Crystal record: Y2AgP2O (C2/m)

Y2AgP2O was built from La2AgP2O (C2/m; itself a constructed crystal) by replacing La by Y.

Structure relaxed by r2SCAN in our DFT code. Also run on that structure: the hybrid HSE06 (our DFT code). Relaxed separately: PBEsol (our DFT code) and the machine-learned potential MACE-MPA-0.

Computing times, on virtual CPUs of a shared AMD EPYC server
Method | k-points | One run
r2SCAN (our DFT code) | 7×7×7 | 2 min on 2 CPUs
r2SCAN (VASP) | 7×7×7 | not given
PBEsol (our DFT code) | 7×7×7 | 97 s on 1 CPU
r2SCAN+D3(BJ)-ATM (our DFT code) | 7×7×7 | 1.9 min on 1 CPU
HSE03 (our DFT code) | 4×4×4 | 1.9 min on 2 CPUs
HSE06 (our DFT code) | 7×7×7 | 4.4 min on 12 CPUs
MACE-MPA-0 | n/a | under 1 s on 1 CPU
One run is the wall time to compute the 12-atom cell from scratch, at fixed geometry with those k-points, plus any analysis of its bands, orbitals and charges, which differs between methods.

The formation energy's elemental references include orthorhombic P.

{"space_group": "C2/m (No. 12)", "abc_angstrom": [14.78, 4.063, 10.369], "angles": [90, 134, 90], "sites": [["O", "4i", 0.3394, 0, 0.6257], ["P", "4i", 0.9036, 0, 0.0468], ["P", "4i", 0.0998, 0, 0.565], ["Ag", "4i", 0.7469, 0, 0.1043], ["Y", "4i", 0.1838, 0, 0.3079], ["Y", "4i", 0.4785, 0, 0.2976]]}

Ag has 4 P at 2.47 to 2.76 Å.

Band gap (eV): r2SCAN gives 0.11, HSE06 gives 0.34, PBEsol gives 0.00
Formation energy (eV/atom): r2SCAN gives −1.838, PBEsol gives −1.717, MACE-MPA-0 gives −1.687
Volume per atom (Å³): r2SCAN gives 18.66, PBEsol gives 17.95, MACE-MPA-0 gives 18.88
Bulk modulus (GPa): PBEsol gives 100, MACE-MPA-0 gives 85
Harmonic-mean electron mass (m_e): HSE06 gives 0.279
Harmonic-mean hole mass (m_e): HSE06 gives 0.38
Shear modulus (GPa): PBEsol gives 45, MACE-MPA-0 gives 43
Debye temperature from elasticity (K): PBEsol gives 361, MACE-MPA-0 gives 354

At 0 K, PBEsol finds no imaginary vibration at the zone centre.